Relaxed structures: Cmc21 SrBi2Ta2O9(100) on C2/m As2Te3(001)

3 cells of SrBi2Ta2O9(100) on 3 of As2Te3(001), with [011] along [1-10]; the film is strained by +0.9% and −4.4% in the plane and +1.6% along its normal. The learned potential PET-MAD placed the film on the substrate, for up to three pairs of terminations. DFT then relaxed up to 6 Å on each side of the interface, with the rest of the substrate held and the rest of the film rigid, and the same atoms of each slab alone.

The interface (36 As, 24 Bi, 108 O, 12 Sr, 24 Ta and 54 Te atoms), relaxed in r2SCAN+rVV10:
258
Lattice="2.0108 7.3267 0 -12.0649 0 0 0 0 69.12" pbc="T T F"
As -10.04 6.978 6.746
As -6.018 6.978 6.746
As -1.996 6.978 6.746
Te -8.04 2.103 7.593
Te -4.019 2.103 7.593
Te 0.003 2.103 7.593
Te -8.029 5.908 8.184
Te -4.007 5.908 8.184
Te 0.014 5.908 8.184
As -10.057 1.299 9.563
As -6.036 1.299 9.563
As -2.014 1.299 9.563
Te -10.053 3.805 10.659
Te -6.032 3.805 10.659
Te -2.01 3.805 10.659
Te -8.045 0.297 11.315
Te -4.023 0.297 11.315
Te -0.002 0.297 11.315
As -8.043 2.824 12.411
As -4.022 2.824 12.411
As 0 2.824 12.411
Te -8.043 5.442 13.871
Te -4.022 5.442 13.871
Te 0 5.442 13.871
Te -10.054 1.92 14.343
Te -6.032 1.92 14.343
Te -2.011 1.92 14.343
As -10.054 4.353 15.369
As -6.032 4.353 15.369
As -2.011 4.353 15.369
As -8.043 0.545 16.623
As -4.022 0.545 16.623
As 0 0.545 16.623
Te -8.043 2.978 17.649
Te -4.022 2.978 17.649
Te 0 2.978 17.649
Te -8.043 6.782 18.121
Te -4.022 6.782 18.121
Te 0 6.782 18.121
As -10.054 2.074 19.58
As -6.032 2.074 19.58
As -2.011 2.074 19.58
Te -10.054 4.606 20.666
Te -6.032 4.606 20.666
Te -2.011 4.606 20.666
Te -8.043 1.101 21.316
Te -4.022 1.101 21.316
Te 0 1.101 21.316
As -8.043 3.634 22.401
As -4.022 3.634 22.401
As 0 3.634 22.401
Te -8.043 6.252 23.861
Te -4.022 6.252 23.861
Te 0 6.252 23.861
Te -10.054 2.729 24.332
Te -6.032 2.729 24.332
Te -2.011 2.729 24.332
As -10.054 5.162 25.359
As -6.032 5.162 25.359
As -2.011 5.162 25.359
As -8.043 1.354 26.613
As -4.022 1.354 26.613
As 0 1.354 26.613
Te -8.043 3.788 27.639
Te -4.022 3.788 27.639
Te 0 3.788 27.639
Te -10.054 0.265 28.111
Te -6.032 0.265 28.111
Te -2.011 0.265 28.111
As -10.054 2.883 29.57
As -6.032 2.883 29.57
As -2.011 2.883 29.57
Te -2.028 5.429 30.611
Te -6.056 5.442 30.679
Te -10.008 5.357 30.755
Te 0.005 1.833 31.24
Te -8.03 1.902 31.338
Te -4.007 1.932 31.255
As -3.977 4.585 32.24
As 0.192 4.252 32.449
As -8.061 4.443 32.512
Te -3.904 7.089 33.727
Te 0.02 6.975 33.812
Te -8.287 7.137 33.829
Te -2.021 3.382 34.319
Te -10.048 3.451 34.304
Te -5.902 3.501 34.784
As -2.011 5.936 35.091
As -10.075 5.988 35.29
As -5.927 6.093 35.74
O -8.992 2.941 37.066
O -4.783 6.505 37.131
O -2.219 0.937 37.237
O -7.102 5.41 37.192
O 0.047 2.415 37.305
Bi -2.615 3.007 37.349
Bi -6.978 3.284 37.563
O -4.492 2.096 37.827
Bi -4.313 0.022 38.049
Bi -10.517 3.676 38.22
Bi -0.491 0.787 38.475
Bi -6.102 6.516 38.841
O -10.193 2.018 39.547
O -5.402 4.639 39.536
O -8.737 4.967 39.522
O -6.08 0.155 39.568
O -1.474 2.412 39.56
O -0.711 6.946 39.563
Ta -8.909 5.306 41.314
O -8.753 7.251 41.347
Ta -6.211 0.482 41.45
O -8.206 0.805 41.392
Ta -9.948 1.677 41.404
O -6.073 2.398 41.382
Ta -1.57 2.876 41.419
O -3.524 3.275 41.428
Ta -5.242 4.146 41.388
O -1.378 4.792 41.368
O 1.178 5.699 41.383
Ta -0.54 6.546 41.395
O -4.387 0.015 41.791
O 0.286 2.452 41.782
O -9.315 3.453 41.839
O -7.058 4.915 41.775
O -1.945 1.007 41.88
O -4.628 5.925 41.861
Sr -0.171 0.471 43.525
O -6.375 0.685 43.527
O -9.88 1.453 43.526
Sr -3.859 1.715 43.525
Sr -7.544 2.913 43.525
O -1.683 3.127 43.527
O -5.188 3.895 43.526
Sr 0.833 4.157 43.525
Sr -2.852 5.355 43.525
O -9.056 5.569 43.527
O -0.496 6.337 43.526
Sr -6.54 6.599 43.525
O -1.943 1.021 45.23
O -9.316 3.464 45.23
O -4.624 5.906 45.23
O -4.391 0.023 45.307
O 0.301 2.465 45.307
O -7.072 4.907 45.307
O -8.211 0.803 45.642
O -3.52 3.245 45.642
O 1.172 5.687 45.642
Ta -6.233 0.455 45.666
Ta -9.926 1.683 45.671
O -6.088 2.382 45.682
Ta -1.542 2.897 45.666
Ta -5.234 4.125 45.671
O -1.396 4.824 45.682
Ta -8.915 5.34 45.666
Ta -0.542 6.568 45.671
O -8.769 7.266 45.682
O -6.169 0.153 47.522
O -10.097 1.982 47.526
O -1.477 2.595 47.522
O -5.405 4.424 47.526
O -8.85 5.037 47.522
O -0.713 6.866 47.526
Bi -3.522 1.669 48.513
Bi -10.895 4.111 48.513
Bi -6.203 6.553 48.513
Bi 0.013 0.665 48.564
Bi -7.36 3.108 48.564
Bi -2.668 5.55 48.564
O -7.893 1.11 49.783
O -1.86 1.11 49.836
O -5.599 2.402 49.772
O 0.435 2.4 49.846
O -9.233 3.553 49.836
O -3.201 3.553 49.783
O -6.938 4.842 49.846
O -0.907 4.844 49.772
O -4.541 5.995 49.836
O 1.491 5.995 49.783
O -8.28 7.286 49.772
O -2.246 7.285 49.846
Bi -6.018 0.665 51.054
Bi -9.561 1.664 51.103
Bi -1.326 3.107 51.054
Bi -4.87 4.107 51.103
Bi -8.699 5.549 51.054
Bi -0.178 6.549 51.103
O -0.13 0.159 52.097
O -4.07 1.978 52.095
O -7.503 2.601 52.097
O 0.622 4.421 52.095
O -2.811 5.043 52.097
O -6.751 6.863 52.095
Ta -3.892 1.683 53.949
O -0.051 2.381 53.943
Ta 0.799 4.125 53.949
O -7.424 4.824 53.943
Ta -6.574 6.568 53.949
O -2.732 7.266 53.943
Ta -0.199 0.455 53.951
O -2.177 0.806 53.977
Ta -7.572 2.897 53.951
O -9.55 3.249 53.977
Ta -2.88 5.339 53.951
O -4.858 5.691 53.977
O -10.423 0.022 54.314
O -5.731 2.465 54.314
O -1.039 4.907 54.314
O -7.976 1.023 54.388
O -3.284 3.465 54.388
O 1.408 5.907 54.388
Sr -6.203 0.471 56.094
O -0.342 0.685 56.096
O -3.848 1.453 56.095
Sr -9.892 1.715 56.094
Sr -1.511 2.913 56.094
O -7.715 3.127 56.096
O 0.844 3.895 56.095
Sr -5.2 4.157 56.094
Sr -8.884 5.355 56.094
O -3.024 5.569 56.096
O -6.529 6.337 56.095
Sr -0.508 6.599 56.094
O -8.026 1.035 57.683
O -5.747 2.4 57.742
O -3.334 3.477 57.683
O -1.055 4.842 57.742
O 1.358 5.919 57.683
O -8.428 7.284 57.742
Ta -0.195 0.427 58.207
Ta -3.916 1.708 58.217
Ta -7.569 2.869 58.207
Ta 0.776 4.15 58.217
Ta -2.877 5.311 58.207
Ta -6.597 6.592 58.217
O -2.147 0.89 58.26
O 0.047 2.348 58.312
O -9.52 3.332 58.26
O -7.325 4.79 58.312
O -4.828 5.774 58.26
O -2.634 7.233 58.312
O -7.304 2.319 59.997
O -4.215 2.261 59.997
O 0.477 4.703 59.997
O -2.612 4.761 59.997
O -6.896 7.145 59.997
O -9.985 7.203 59.997
Bi -6.173 0.95 61.322
Bi -1.481 3.392 61.322
Bi -8.855 5.834 61.322
Bi -9.418 1.491 61.352
Bi -4.726 3.933 61.352
Bi -0.034 6.376 61.352
O -10.61 0.205 62.412
O -7.878 0.704 62.43
O -5.918 2.647 62.412
O -3.187 3.146 62.43
O -1.226 5.089 62.412
O 1.505 5.588 62.43

The strained slab of Cmc21 SrBi2Ta2O9(100) alone (24 Bi, 108 O, 12 Sr and 24 Ta atoms), relaxed in r2SCAN+rVV10:
168
Lattice="2.0108 7.3267 0 -12.0649 0 0 0 0 38.4" pbc="T T F"
O -4.328 6.346 6.516
O -2.586 1.362 6.618
O -9.129 3.161 6.601
O -0.037 2.56 6.712
O -6.591 4.57 6.662
Bi -3.388 3.17 7.365
Bi -2.59 7.219 7.413
O -5.058 1.983 7.461
Bi -0.869 0.975 7.727
Bi -10.73 3.735 7.718
Bi -5.942 6.198 7.754
Bi -7.462 3.166 7.861
O -10.188 2.083 9.017
O -1.793 2.533 8.978
O -5.162 4.539 9.028
O -8.597 4.816 9.013
O -0.666 6.91 8.995
O -3.986 7.317 9.067
O -8.192 0.803 10.819
Ta -9.928 1.639 10.827
O -6.05 2.349 10.806
O -1.365 4.764 10.815
Ta -8.913 5.274 10.814
O 1.201 5.644 10.818
Ta -0.545 6.532 10.794
O -8.729 7.204 10.809
Ta -6.21 0.419 10.886
Ta -1.578 2.865 10.928
Ta -5.235 4.117 10.889
O -3.518 3.247 10.986
O 0.273 2.427 11.177
O -1.912 0.972 11.306
O -9.317 3.418 11.33
O -7.052 4.852 11.25
O -2.357 7.302 11.262
O -4.642 5.899 11.377
Sr -0.162 0.433 12.983
O -6.366 0.647 12.985
O -9.871 1.415 12.984
Sr -3.85 1.677 12.983
Sr -7.535 2.875 12.983
O -1.674 3.089 12.985
O -5.179 3.857 12.984
Sr 0.842 4.119 12.983
Sr -2.843 5.317 12.983
O -9.047 5.531 12.985
O -0.487 6.299 12.984
Sr -6.531 6.561 12.983
O -1.934 0.983 14.688
O -9.307 3.426 14.688
O -4.615 5.868 14.688
O 0.31 2.427 14.765
O -7.063 4.869 14.765
O -2.371 7.311 14.765
Ta -6.224 0.417 15.124
O -8.202 0.765 15.1
Ta -9.917 1.645 15.129
O -6.078 2.344 15.14
Ta -1.532 2.86 15.124
O -3.51 3.207 15.1
Ta -5.225 4.087 15.129
O -1.387 4.786 15.14
Ta -8.905 5.302 15.124
O 1.181 5.649 15.1
Ta -0.533 6.53 15.129
O -8.759 7.228 15.14
O -6.16 0.115 16.98
O -10.088 1.944 16.984
O -1.468 2.557 16.98
O -5.396 4.386 16.984
O -8.841 5 16.98
O -0.704 6.828 16.984
Bi 0.022 0.627 18.022
Bi -3.513 1.631 17.971
Bi -7.351 3.07 18.022
Bi -10.886 4.073 17.971
Bi -2.659 5.512 18.022
Bi -6.194 6.515 17.971
O -7.884 1.072 19.241
O -5.59 2.364 19.23
O -3.192 3.514 19.241
O -0.898 4.806 19.23
O 1.5 5.957 19.241
O -8.271 7.248 19.23
O -1.851 1.072 19.294
O 0.444 2.362 19.304
O -9.224 3.515 19.294
O -6.929 4.804 19.304
O -4.532 5.957 19.294
O -2.237 7.247 19.304
Bi -6.009 0.627 20.512
Bi -1.317 3.069 20.512
Bi -8.69 5.511 20.512
Bi -9.552 1.626 20.561
Bi -4.86 4.069 20.561
Bi -0.169 6.511 20.561
O -0.121 0.121 21.555
O -4.061 1.94 21.553
O -7.494 2.563 21.555
O 0.631 4.383 21.553
O -2.802 5.005 21.555
O -6.742 6.825 21.553
Ta -0.19 0.417 23.409
O -2.168 0.768 23.436
Ta -3.883 1.645 23.407
O -0.042 2.343 23.401
Ta -7.563 2.859 23.409
O -9.541 3.211 23.436
Ta 0.809 4.088 23.407
O -7.415 4.785 23.401
Ta -2.871 5.301 23.409
O -4.849 5.653 23.436
Ta -6.564 6.53 23.407
O -2.723 7.228 23.401
O -7.967 0.985 23.846
O -5.722 2.427 23.772
O -3.275 3.427 23.846
O -1.03 4.869 23.772
O 1.417 5.869 23.846
O -8.403 7.311 23.772
Sr -6.194 0.433 25.552
O -0.333 0.647 25.554
O -3.839 1.415 25.553
Sr -9.882 1.677 25.552
Sr -1.502 2.875 25.552
O -7.706 3.089 25.554
O 0.853 3.857 25.553
Sr -5.191 4.119 25.552
Sr -8.875 5.317 25.552
O -3.014 5.531 25.554
O -6.52 6.299 25.553
Sr -0.499 6.561 25.552
O -8.017 0.997 27.141
O -3.325 3.439 27.141
O 1.367 5.881 27.141
O -5.738 2.362 27.2
O -1.046 4.804 27.2
O -8.419 7.246 27.2
Ta -0.186 0.389 27.665
O -2.138 0.852 27.718
Ta -3.907 1.67 27.675
Ta -7.559 2.831 27.665
O -9.511 3.294 27.718
Ta 0.785 4.112 27.675
Ta -2.867 5.273 27.665
O -4.819 5.736 27.718
Ta -6.588 6.554 27.675
O 0.057 2.31 27.77
O -7.316 4.752 27.77
O -2.624 7.195 27.77
O -4.205 2.223 29.455
O -7.295 2.281 29.455
O -2.603 4.723 29.455
O 0.486 4.665 29.455
O -6.887 7.107 29.455
O -9.976 7.165 29.455
Bi -6.164 0.912 30.78
Bi -9.409 1.453 30.81
Bi -1.472 3.354 30.78
Bi -4.717 3.895 30.81
Bi -8.845 5.796 30.78
Bi -0.025 6.338 30.81
O -10.601 0.167 31.87
O -7.869 0.666 31.888
O -5.909 2.609 31.87
O -3.178 3.108 31.888
O -1.217 5.051 31.87
O 1.514 5.55 31.888
